Relaxed structures from a DFT study of the Al vacancy at the threading edge (a-type) dislocation in AlN (P63mc)

They can include metastable forms and reference structures, such as a clean host or a free molecule. Learned potentials proposed many of the starting structures, and made any amorphous part.

The defect in the dipole's cell (Al339N340, charge -3), relaxed in r2SCAN:
679
Lattice="26.4386 0 -0.0002 1.6211 26.9622 -0.0001 0 0 9.9566" pbc="T T T"
N 8.996 9.063 1.829
N 22.229 16.222 1.832
N 25.111 16.375 1.848
N 23.599 19.017 1.82
N 21.001 19.203 1.807
N 18.895 0.198 1.899
N 22.181 0.17 1.901
N 25.468 0.252 1.898
N 2.349 0.414 1.898
N 15.57 0.372 1.902
N 5.669 0.589 1.901
N 12.248 0.576 1.902
N 8.959 0.669 1.903
N 20.553 2.826 1.899
N 23.794 2.838 1.899
N 0.622 2.93 1.9
N 17.302 2.912 1.902
N 3.933 3.094 1.902
N 13.998 3.091 1.905
N 7.292 3.303 1.905
N 10.643 3.308 1.907
N 18.996 5.528 1.899
N 22.177 5.483 1.897
N 25.367 5.521 1.898
N 2.151 5.638 1.903
N 15.79 5.654 1.905
N 5.441 5.851 1.911
N 12.504 5.876 1.915
N 8.972 6.255 1.939
N 20.659 8.194 1.888
N 23.724 8.18 1.888
N 17.619 8.302 1.89
N 26.781 8.266 1.889
N 3.344 8.449 1.887
N 14.637 8.489 1.888
N 6.225 8.735 1.865
N 11.77 8.768 1.865
N 22.202 10.881 1.877
N 25.19 10.924 1.878
N 19.224 10.973 1.879
N 1.701 11.104 1.882
N 16.29 11.171 1.884
N 4.605 11.357 1.879
N 13.387 11.397 1.879
N 7.497 11.616 1.866
N 10.491 11.629 1.866
N 20.738 13.624 1.864
N 23.69 13.577 1.861
N 26.613 13.754 1.872
N 17.836 13.859 1.876
N 3.077 14.008 1.88
N 14.917 14.063 1.879
N 6.001 14.229 1.878
N 8.994 14.311 1.876
N 11.989 14.253 1.877
N 19.378 16.538 1.866
N 1.55 16.664 1.874
N 16.453 16.737 1.873
N 4.487 16.87 1.88
N 13.503 16.907 1.878
N 7.481 16.979 1.882
N 10.501 16.991 1.881
N 26.369 19.309 1.86
N 18.093 19.396 1.861
N 2.876 19.501 1.877
N 5.909 19.624 1.884
N 15.099 19.555 1.872
N 8.979 19.676 1.885
N 12.052 19.653 1.882
N 23.969 21.81 1.906
N 27.343 22.026 1.891
N 16.949 22.124 1.877
N 4.16 22.2 1.89
N 7.363 22.305 1.891
N 10.542 22.331 1.891
N 13.72 22.273 1.888
N 22.153 24.447 1.897
N 25.494 24.525 1.896
N 18.791 24.59 1.89
N 2.392 24.706 1.894
N 15.447 24.83 1.893
N 5.689 24.871 1.895
N 8.946 24.967 1.896
N 12.184 24.956 1.896
Al 22.247 17.987 2.416
Al 25.035 18.164 2.441
Al 19.496 18.367 2.444
Al 25.721 21.034 2.435
Al 18.912 1.992 2.477
Al 22.169 1.962 2.479
Al 25.436 2.043 2.478
Al 2.304 2.202 2.479
Al 15.624 2.16 2.48
Al 5.641 2.387 2.48
Al 12.297 2.372 2.481
Al 8.971 2.478 2.48
Al 20.574 4.616 2.482
Al 23.775 4.627 2.482
Al 0.559 4.718 2.483
Al 17.369 4.702 2.483
Al 3.831 4.878 2.486
Al 14.113 4.876 2.488
Al 7.19 5.09 2.506
Al 10.76 5.094 2.508
Al 19.104 7.321 2.486
Al 22.185 7.275 2.484
Al 25.277 7.313 2.486
Al 1.91 7.427 2.489
Al 16.057 7.445 2.489
Al 4.913 7.616 2.491
Al 13.075 7.64 2.492
Al 7.749 7.919 2.495
Al 10.26 7.945 2.502
Al 20.687 9.987 2.482
Al 23.706 9.972 2.482
Al 17.7 10.101 2.484
Al 26.714 10.06 2.484
Al 3.234 10.247 2.485
Al 14.763 10.294 2.484
Al 6.136 10.513 2.482
Al 11.864 10.544 2.482
Al 8.998 10.762 2.481
Al 22.201 12.667 2.474
Al 25.191 12.711 2.476
Al 19.229 12.768 2.476
Al 1.692 12.901 2.48
Al 16.318 12.982 2.478
Al 4.601 13.149 2.482
Al 13.403 13.191 2.481
Al 7.516 13.369 2.485
Al 10.482 13.383 2.485
Al 20.728 15.408 2.466
Al 23.699 15.35 2.461
Al 26.615 15.546 2.471
Al 17.859 15.676 2.469
Al 3.071 15.808 2.479
Al 14.939 15.868 2.476
Al 6.009 16.007 2.483
Al 11.989 16.034 2.481
Al 8.997 16.085 2.484
Al 1.447 18.466 2.472
Al 16.564 18.551 2.461
Al 4.419 18.659 2.478
Al 13.564 18.702 2.473
Al 7.457 18.764 2.48
Al 10.517 18.777 2.479
Al 22.13 20.723 2.514
Al 18.553 21.151 2.473
Al 2.577 21.273 2.462
Al 15.311 21.345 2.452
Al 5.788 21.408 2.472
Al 12.128 21.441 2.472
Al 8.964 21.463 2.475
Al 23.819 23.598 2.454
Al 20.45 23.666 2.509
Al 27.192 23.805 2.463
Al 17.085 23.897 2.453
Al 4.071 23.983 2.47
Al 7.337 24.094 2.474
Al 10.569 24.12 2.474
Al 13.802 24.058 2.47
Al 22.147 26.257 2.466
Al 25.446 26.32 2.471
Al 18.83 26.39 2.461
Al 2.334 26.491 2.473
Al 15.505 26.615 2.474
Al 5.659 26.662 2.475
Al 8.951 26.763 2.476
Al 12.216 26.75 2.475
N 20.408 21.8 2.702
N 7.715 7.838 4.35
N 8.999 10.732 4.338
N 23.716 15.302 4.336
N 20.702 15.356 4.342
N 22.207 17.874 4.286
N 25.067 18.114 4.316
N 19.491 18.351 4.344
N 18.912 2.039 4.39
N 22.177 2.002 4.389
N 25.444 2.074 4.388
N 2.31 2.235 4.389
N 15.608 2.22 4.39
N 5.646 2.418 4.394
N 12.281 2.413 4.396
N 8.967 2.507 4.396
N 20.578 4.64 4.386
N 23.78 4.648 4.386
N 0.56 4.738 4.387
N 17.37 4.728 4.389
N 3.829 4.902 4.392
N 14.109 4.907 4.395
N 7.205 5.125 4.399
N 10.733 5.134 4.403
N 19.109 7.321 4.378
N 22.188 7.277 4.378
N 25.276 7.314 4.378
N 1.899 7.421 4.376
N 16.069 7.437 4.378
N 4.883 7.593 4.37
N 13.104 7.616 4.372
N 10.288 7.852 4.352
N 20.685 9.972 4.37
N 23.71 9.959 4.37
N 26.723 10.043 4.371
N 17.692 10.08 4.372
N 3.242 10.226 4.373
N 14.756 10.27 4.374
N 6.141 10.485 4.363
N 11.859 10.513 4.363
N 22.2 12.641 4.358
N 19.211 12.735 4.362
N 25.207 12.683 4.36
N 1.712 12.875 4.368
N 16.302 12.953 4.369
N 4.618 13.124 4.37
N 13.386 13.163 4.369
N 7.525 13.347 4.361
N 10.473 13.36 4.361
N 26.636 15.515 4.356
N 17.845 15.645 4.36
N 3.089 15.782 4.368
N 14.918 15.837 4.367
N 6.019 15.989 4.369
N 11.975 16.013 4.368
N 8.995 16.07 4.368
N 1.459 18.441 4.363
N 16.534 18.514 4.355
N 4.425 18.646 4.372
N 13.542 18.684 4.369
N 7.455 18.757 4.374
N 10.506 18.768 4.373
N 22.568 20.544 4.425
N 25.786 21.045 4.375
N 18.319 21.161 4.364
N 2.592 21.28 4.379
N 15.239 21.347 4.363
N 5.79 21.416 4.381
N 12.103 21.445 4.377
N 8.956 21.47 4.38
N 23.832 23.624 4.386
N 27.209 23.839 4.381
N 20.376 23.936 4.416
N 4.08 24.01 4.383
N 17.039 23.963 4.371
N 7.338 24.115 4.384
N 10.56 24.14 4.383
N 13.779 24.086 4.381
N 22.162 26.329 4.386
N 25.458 26.355 4.388
N 2.346 26.528 4.386
N 18.791 26.508 4.376
N 5.665 26.694 4.388
N 15.481 26.669 4.388
N 8.949 26.79 4.389
N 12.204 26.781 4.389
Al 19.984 22.087 4.749
Al 5.429 5.857 4.947
Al 12.525 5.88 4.947
Al 8.989 6.304 4.868
Al 22.22 16.199 4.942
Al 19.383 16.548 4.949
Al 23.543 18.956 4.897
Al 23.972 21.781 4.941
Al 18.885 0.211 4.962
Al 22.166 0.183 4.966
Al 25.456 0.267 4.963
Al 2.344 0.438 4.964
Al 15.568 0.411 4.967
Al 5.671 0.609 4.964
Al 12.255 0.593 4.965
Al 8.965 0.683 4.964
Al 20.55 2.835 4.966
Al 23.788 2.85 4.967
Al 0.616 2.947 4.966
Al 17.304 2.924 4.966
Al 3.931 3.116 4.964
Al 14.003 3.111 4.965
Al 7.295 3.326 4.958
Al 10.648 3.327 4.959
Al 19.001 5.531 4.967
Al 22.175 5.487 4.968
Al 25.36 5.529 4.967
Al 2.138 5.647 4.963
Al 15.804 5.657 4.963
Al 20.659 8.191 4.97
Al 23.721 8.179 4.97
Al 17.624 8.293 4.971
Al 26.776 8.262 4.971
Al 3.337 8.436 4.972
Al 14.647 8.473 4.972
Al 6.228 8.702 4.963
Al 11.768 8.732 4.965
Al 8.997 9.004 4.95
Al 22.199 10.876 4.969
Al 25.194 10.917 4.97
Al 19.217 10.963 4.969
Al 1.708 11.091 4.971
Al 16.286 11.158 4.969
Al 4.616 11.338 4.97
Al 13.38 11.378 4.97
Al 7.51 11.589 4.97
Al 10.483 11.603 4.97
Al 20.726 13.614 4.964
Al 23.692 13.567 4.963
Al 26.619 13.744 4.965
Al 17.83 13.854 4.962
Al 3.088 13.993 4.969
Al 14.911 14.051 4.968
Al 6.013 14.212 4.972
Al 11.982 14.238 4.971
Al 8.997 14.299 4.971
Al 25.1 16.371 4.952
Al 1.546 16.652 4.963
Al 16.454 16.736 4.962
Al 4.488 16.858 4.971
Al 13.505 16.899 4.968
Al 7.484 16.973 4.972
Al 10.504 16.985 4.971
Al 21.067 19.152 5.007
Al 26.318 19.289 4.956
Al 18.095 19.407 4.959
Al 2.853 19.494 4.969
Al 5.9 19.624 4.971
Al 15.112 19.557 4.962
Al 8.98 19.678 4.971
Al 12.06 19.653 4.969
Al 27.329 22.04 4.951
Al 4.15 22.214 4.964
Al 16.877 22.158 4.972
Al 7.362 22.317 4.967
Al 10.546 22.34 4.967
Al 13.72 22.281 4.963
Al 22.117 24.49 4.982
Al 25.466 24.531 4.959
Al 2.379 24.726 4.961
Al 18.74 24.712 4.998
Al 5.686 24.891 4.964
Al 15.454 24.854 4.963
Al 8.951 24.982 4.965
Al 12.193 24.969 4.964
N 20.042 21.988 6.629
N 6.225 8.735 6.843
N 11.77 8.77 6.843
N 8.995 9.063 6.808
N 7.497 11.616 6.845
N 10.49 11.629 6.844
N 20.737 13.619 6.841
N 23.692 13.57 6.839
N 22.232 16.197 6.8
N 25.109 16.375 6.828
N 19.383 16.543 6.841
N 16.451 16.74 6.849
N 23.599 18.968 6.765
N 26.37 19.31 6.839
N 18.083 19.387 6.818
N 16.862 22.153 6.85
N 18.89 0.198 6.881
N 22.175 0.166 6.877
N 25.467 0.25 6.877
N 2.349 0.415 6.876
N 15.559 0.395 6.879
N 5.668 0.59 6.879
N 12.243 0.583 6.88
N 8.957 0.671 6.881
N 20.553 2.827 6.878
N 23.793 2.836 6.877
N 0.621 2.929 6.878
N 17.302 2.915 6.881
N 3.933 3.094 6.88
N 13.994 3.099 6.883
N 7.292 3.304 6.883
N 10.641 3.311 6.885
N 18.997 5.529 6.877
N 22.177 5.482 6.875
N 25.367 5.52 6.876
N 2.15 5.638 6.881
N 15.789 5.655 6.884
N 5.441 5.851 6.889
N 12.502 5.879 6.893
N 8.972 6.255 6.917
N 20.659 8.194 6.867
N 23.724 8.179 6.866
N 17.619 8.302 6.868
N 26.781 8.265 6.867
N 3.344 8.449 6.865
N 14.637 8.49 6.867
N 22.202 10.879 6.855
N 25.191 10.922 6.856
N 19.223 10.972 6.857
N 1.701 11.103 6.861
N 16.291 11.172 6.862
N 4.605 11.357 6.858
N 13.387 11.398 6.857
N 26.613 13.753 6.851
N 17.837 13.862 6.854
N 3.077 14.008 6.858
N 14.917 14.064 6.856
N 6.001 14.229 6.856
N 8.993 14.311 6.855
N 11.988 14.252 6.855
N 1.549 16.665 6.852
N 4.486 16.87 6.858
N 13.501 16.906 6.856
N 7.481 16.979 6.86
N 10.501 16.99 6.859
N 21.034 19.197 6.868
N 2.878 19.502 6.855
N 5.909 19.624 6.862
N 15.093 19.557 6.853
N 8.978 19.676 6.863
N 12.049 19.652 6.861
N 24.042 21.779 6.859
N 27.365 22.031 6.861
N 4.165 22.202 6.867
N 7.363 22.306 6.869
N 10.537 22.331 6.868
N 13.702 22.274 6.864
N 22.179 24.437 6.871
N 25.499 24.516 6.874
N 2.395 24.707 6.871
N 18.7 24.67 6.879
N 15.424 24.846 6.87
N 5.69 24.872 6.873
N 8.945 24.968 6.874
N 12.178 24.958 6.873
Al 23.703 15.338 7.443
Al 20.723 15.401 7.444
Al 26.615 15.545 7.45
Al 17.861 15.681 7.446
Al 22.241 17.924 7.427
Al 25.051 18.156 7.43
Al 19.487 18.382 7.444
Al 22.611 20.496 7.386
Al 25.793 21.045 7.432
Al 18.501 21.192 7.423
Al 2.591 21.275 7.442
Al 23.825 23.581 7.441
Al 27.201 23.808 7.443
Al 4.074 23.984 7.448
Al 13.793 24.06 7.45
Al 25.442 26.315 7.449
Al 18.914 1.992 7.459
Al 22.167 1.957 7.458
Al 25.435 2.041 7.456
Al 2.303 2.202 7.458
Al 15.619 2.172 7.463
Al 5.641 2.388 7.458
Al 12.294 2.377 7.46
Al 8.97 2.479 7.459
Al 20.575 4.616 7.461
Al 23.775 4.625 7.461
Al 0.559 4.717 7.462
Al 17.37 4.703 7.463
Al 3.831 4.878 7.464
Al 14.111 4.88 7.467
Al 7.189 5.09 7.484
Al 10.758 5.097 7.487
Al 19.104 7.322 7.464
Al 22.185 7.275 7.463
Al 25.277 7.312 7.464
Al 1.91 7.426 7.467
Al 16.057 7.446 7.468
Al 4.913 7.616 7.47
Al 13.074 7.641 7.471
Al 7.749 7.919 7.473
Al 10.26 7.945 7.479
Al 20.687 9.987 7.46
Al 23.706 9.971 7.46
Al 17.699 10.101 7.462
Al 26.715 10.059 7.463
Al 3.234 10.247 7.463
Al 14.763 10.295 7.462
Al 6.136 10.513 7.46
Al 11.864 10.545 7.461
Al 8.998 10.762 7.459
Al 22.201 12.665 7.452
Al 25.192 12.707 7.456
Al 19.227 12.766 7.455
Al 1.692 12.9 7.459
Al 16.318 12.983 7.456
Al 4.601 13.149 7.46
Al 13.403 13.191 7.459
Al 7.516 13.369 7.464
Al 10.482 13.383 7.463
Al 3.071 15.807 7.457
Al 14.939 15.868 7.455
Al 6.009 16.007 7.462
Al 11.989 16.033 7.46
Al 8.997 16.085 7.462
Al 1.453 18.466 7.451
Al 16.563 18.555 7.452
Al 4.421 18.659 7.457
Al 13.56 18.701 7.454
Al 7.457 18.763 7.459
Al 10.515 18.776 7.458
Al 15.283 21.347 7.459
Al 5.79 21.408 7.451
Al 12.119 21.441 7.452
Al 8.962 21.463 7.454
Al 20.379 23.618 7.457
Al 17.051 23.912 7.453
Al 7.337 24.094 7.452
Al 10.566 24.121 7.453
Al 22.139 26.235 7.468
Al 18.813 26.415 7.482
Al 2.335 26.492 7.452
Al 15.499 26.625 7.455
Al 5.659 26.663 7.453
Al 8.95 26.764 7.454
Al 12.213 26.752 7.454
N 4.883 7.593 9.349
N 7.715 7.838 9.328
N 10.288 7.851 9.33
N 20.685 9.971 9.349
N 23.71 9.959 9.348
N 26.723 10.044 9.35
N 6.141 10.485 9.342
N 11.858 10.512 9.342
N 8.999 10.732 9.317
N 22.2 12.64 9.337
N 19.212 12.733 9.34
N 25.206 12.684 9.339
N 1.711 12.876 9.347
N 16.301 12.949 9.347
N 4.618 13.124 9.348
N 13.384 13.161 9.347
N 7.525 13.347 9.339
N 10.473 13.359 9.339
N 23.712 15.305 9.317
N 20.705 15.353 9.321
N 26.633 15.517 9.333
N 17.846 15.637 9.338
N 3.088 15.782 9.347
N 14.915 15.829 9.345
N 6.019 15.989 9.347
N 11.974 16.012 9.346
N 8.994 16.07 9.347
N 22.211 17.877 9.277
N 25.059 18.12 9.297
N 19.48 18.323 9.323
N 1.459 18.44 9.34
N 16.525 18.49 9.343
N 13.54 18.682 9.348
N 22.646 20.527 9.308
N 18.297 21.087 9.267
N 20.432 23.948 9.281
N 18.912 2.032 9.369
N 22.183 2.005 9.368
N 25.446 2.074 9.366
N 2.31 2.236 9.368
N 15.608 2.212 9.374
N 5.646 2.419 9.373
N 12.282 2.411 9.376
N 8.967 2.506 9.374
N 20.578 4.637 9.365
N 23.781 4.649 9.364
N 0.561 4.739 9.365
N 17.37 4.724 9.368
N 3.829 4.903 9.37
N 14.11 4.905 9.374
N 7.206 5.125 9.377
N 10.733 5.133 9.382
N 19.109 7.319 9.357
N 22.188 7.277 9.356
N 25.277 7.314 9.356
N 1.899 7.421 9.355
N 16.07 7.435 9.356
N 13.104 7.614 9.351
N 17.692 10.079 9.351
N 3.242 10.226 9.351
N 14.756 10.269 9.352
N 4.425 18.646 9.351
N 7.455 18.757 9.353
N 10.505 18.768 9.352
N 25.807 21.049 9.364
N 2.597 21.281 9.36
N 15.231 21.348 9.362
N 5.79 21.416 9.36
N 12.1 21.446 9.358
N 8.955 21.47 9.359
N 23.846 23.617 9.363
N 27.214 23.838 9.36
N 17.042 23.947 9.363
N 4.081 24.01 9.362
N 7.338 24.115 9.363
N 10.559 24.14 9.362
N 13.778 24.085 9.361
N 22.184 26.338 9.376
N 25.463 26.354 9.365
N 2.348 26.528 9.364
N 18.789 26.487 9.386
N 5.666 26.694 9.367
N 15.482 26.661 9.369
N 8.949 26.79 9.367
N 12.203 26.781 9.367
Al 8.989 6.304 9.847
Al 18.889 0.188 9.931
Al 22.174 0.184 9.942
Al 25.458 0.267 9.94
Al 2.345 0.438 9.943
Al 15.574 0.391 9.945
Al 5.671 0.609 9.943
Al 12.258 0.588 9.942
Al 8.966 0.682 9.942
Al 20.55 2.829 9.943
Al 0.616 2.947 9.944
Al 17.306 2.917 9.943
Al 23.79 2.851 9.944
Al 3.931 3.116 9.942
Al 14.005 3.107 9.944
Al 7.295 3.326 9.937
Al 10.649 3.325 9.938
Al 19.001 5.528 9.945
Al 22.175 5.486 9.946
Al 25.36 5.529 9.945
Al 2.139 5.647 9.942
Al 15.805 5.655 9.942
Al 5.43 5.857 9.925
Al 12.526 5.878 9.926
Al 20.659 8.19 9.948
Al 23.721 8.179 9.948
Al 17.624 8.292 9.949
Al 26.776 8.262 9.95
Al 6.228 8.702 9.942
Al 11.768 8.731 9.943
Al 8.997 9.004 9.929
Al 22.199 10.876 9.947
Al 25.193 10.918 9.949
Al 19.217 10.962 9.948
Al 1.708 11.092 9.949
Al 16.285 11.156 9.947
Al 4.615 11.338 9.949
Al 13.38 11.376 9.949
Al 7.51 11.589 9.948
Al 10.483 11.602 9.948
Al 20.727 13.613 9.942
Al 23.691 13.569 9.943
Al 26.618 13.746 9.944
Al 17.829 13.851 9.939
Al 3.087 13.993 9.947
Al 14.91 14.047 9.946
Al 11.982 14.238 9.949
Al 8.997 14.299 9.949
Al 22.217 16.207 9.933
Al 25.097 16.375 9.932
Al 19.384 16.544 9.927
Al 1.544 16.652 9.942
Al 16.453 16.725 9.94
Al 4.487 16.858 9.95
Al 13.506 16.898 9.946
Al 10.504 16.985 9.95
Al 23.538 18.958 9.94
Al 21.051 19.227 9.884
Al 26.317 19.29 9.939
Al 18.101 19.416 9.916
Al 2.852 19.494 9.948
Al 5.9 19.624 9.95
Al 15.118 19.555 9.936
Al 8.98 19.678 9.949
Al 12.061 19.653 9.946
Al 27.333 22.041 9.943
Al 16.958 22.118 9.914
Al 4.152 22.214 9.944
Al 7.362 22.317 9.946
Al 10.546 22.34 9.946
Al 13.722 22.282 9.944
Al 22.083 24.452 9.91
Al 25.464 24.526 9.934
Al 18.827 24.596 9.91
Al 2.38 24.727 9.941
Al 15.468 24.838 9.938
Al 5.687 24.891 9.943
Al 8.951 24.982 9.944
Al 12.195 24.968 9.942
Al 3.337 8.436 9.95
Al 14.647 8.472 9.95
Al 6.013 14.212 9.95
Al 7.484 16.973 9.951
Al 23.946 21.781 9.954
